Relaxed crystal structures

NaBaLaH6 (P3), relaxed in r2SCAN+rVV10:
{"group": "P3", "cell": {"a": 6.244, "c": 3.98}, "sites": [["Na", "1a", 0, 0, 0], ["Ba", "1b", "1/3", "2/3", 0.2345], ["La", "1c", "2/3", "1/3", 0.7149], ["H", "3d", 0.0607, 0.6951, 0.733], ["H", "3d", 0.408, 0.1261, 0.2095]]}

NaLaOsH6 (P3m1), relaxed in r2SCAN+rVV10:
{"group": "P3m1", "cell": {"a": 4.935, "c": 4.431}, "sites": [["Na", "1a", 0, 0, 0], ["La", "1b", "1/3", "2/3", 0.4986], ["Os", "1c", "2/3", "1/3", 0.7851], ["H", "3d", 0.5009, 0.4991, 0.0102], ["H", "3d", 0.8297, 0.1703, 0.5622]]}

NaBaLaI3Br3 (P-6), relaxed in r2SCAN+rVV10:
{"group": "P-6", "cell": {"a": 8.559, "c": 4.695}, "sites": [["Na", "1a", 0, 0, 0], ["Ba", "1c", "1/3", "2/3", 0], ["La", "1f", "2/3", "1/3", 0.5], ["I", "3k", 0.0639, 0.327, 0.5], ["Br", "3j", 0.4229, 0.3294, 0]]}

NaBaLaI6 (P3), relaxed in r2SCAN+rVV10:
{"group": "P3", "cell": {"a": 8.837, "c": 5.053}, "sites": [["Na", "1a", 0, 0, 0], ["Ba", "1b", "1/3", "2/3", 0.2192], ["La", "1c", "2/3", "1/3", 0.7236], ["I", "3d", 0.0694, 0.7045, 0.7199], ["I", "3d", 0.3949, 0.0944, 0.221]]}

NaPbLaI3Br3 (P3), relaxed in PBE:
{"group": "P3", "cell": {"a": 7.809, "c": 6.957}, "sites": [["Na", "1a", 0, 0, 0], ["Pb", "1b", "1/3", "2/3", 0.541], ["La", "1c", "2/3", "1/3", 0.0179], ["I", "3d", 0.3314, 0.0109, 0.299], ["Br", "3d", 0.3445, 0.3323, 0.8023]]}

NaLaMgH6 (P3), relaxed in r2SCAN+rVV10:
{"group": "P3", "cell": {"a": 5.342, "c": 3.968}, "sites": [["Mg", "1a", 0, 0, 0], ["Na", "1b", "1/3", "2/3", 0.2034], ["La", "1c", "2/3", "1/3", 0.6768], ["H", "3d", 0.3802, 0.1283, 0.1765], ["H", "3d", 0.2186, 0.334, 0.7027]]}

NaLaGeI3Br3 (P3), relaxed in PBE:
{"group": "P3", "cell": {"a": 8.709, "c": 4.545}, "sites": [["Na", "1a", 0, 0, 0], ["Ge", "1b", "1/3", "2/3", -0.0433], ["La", "1c", "2/3", "1/3", 0.6343], ["I", "3d", 0.0905, 0.7135, 0.6155], ["Br", "3d", 0.4077, 0.1102, 0.1313]]}

NaLaSnI3Br3 (P3), relaxed in PBE:
{"group": "P3", "cell": {"a": 7.773, "c": 6.924}, "sites": [["Na", "1a", 0, 0, 0], ["Sn", "1b", "1/3", "2/3", 0.5377], ["La", "1c", "2/3", "1/3", 0.0191], ["I", "3d", 0.331, 0.0048, 0.3048], ["Br", "3d", 0.3442, 0.3319, 0.8045]]}

NaLaHgI6 (P3), relaxed in PBE:
{"group": "P3", "cell": {"a": 8.016, "c": 7.69}, "sites": [["Na", "1a", 0, 0, 0], ["Hg", "1b", "1/3", "2/3", 0.2253], ["La", "1c", "2/3", "1/3", -0.018], ["I", "3d", 0.3503, 0.0195, 0.2764], ["I", "3d", 0.3338, 0.3453, 0.8002]]}

NaLaSnI3Br3 (P3), relaxed in r2SCAN+rVV10:
{"group": "P3", "cell": {"a": 7.737, "c": 6.571}, "sites": [["Na", "1a", 0, 0, 0], ["Sn", "1b", "1/3", "2/3", 0.0119], ["La", "1c", "2/3", "1/3", -0.0052], ["I", "3d", 0.336, 0.9924, 0.2848], ["Br", "3d", 0.334, 0.3186, 0.7728]]}
